Relaxed structures: Cu3Sn with Pd on 6 of 30 Cu sites and In on 2 of 10 Sn sites

The cell and atoms relaxed within their starting symmetry. The learned potential PET-MAD chose the sites of any additives.

The crystal (Cu24In2Pd6Sn8), relaxed in r2SCAN:
{"group": "Ama2", "cell": {"a": 4.39, "b": 47.211, "c": 5.557}, "sites": [["Cu", "4b", 0.25, 0.0156, 0.7791], ["Cu", "4b", 0.25, 0.0162, 0.242], ["Cu", "4b", 0.25, 0.0669, 0.5072], ["Cu", "4b", 0.25, 0.1137, 0.7505], ["Cu", "4b", 0.25, 0.1678, 0.4988], ["Cu", "4b", 0.25, 0.2162, 0.2398], ["Cu", "4b", 0.25, 0.2692, 0.4978], ["Cu", "4b", 0.25, 0.3174, 0.2413], ["Cu", "4b", 0.25, 0.3713, 0.4897], ["Cu", "4b", 0.25, 0.4178, 0.2511], ["Cu", "4b", 0.25, 0.4188, 0.7589], ["Cu", "4b", 0.25, 0.4695, 0.5117], ["In", "4b", 0.25, 0.4683, 0.0104], ["Pd", "4b", 0.25, 0.1163, 0.2519], ["Pd", "4b", 0.25, 0.2163, 0.7414], ["Pd", "4b", 0.25, 0.3182, 0.7418], ["Sn", "4b", 0.25, 0.066, 0.0054], ["Sn", "4b", 0.25, 0.1654, 0.9871], ["Sn", "4b", 0.25, 0.2669, 0.9893], ["Sn", "4b", 0.25, 0.3682, 0.0048]]}
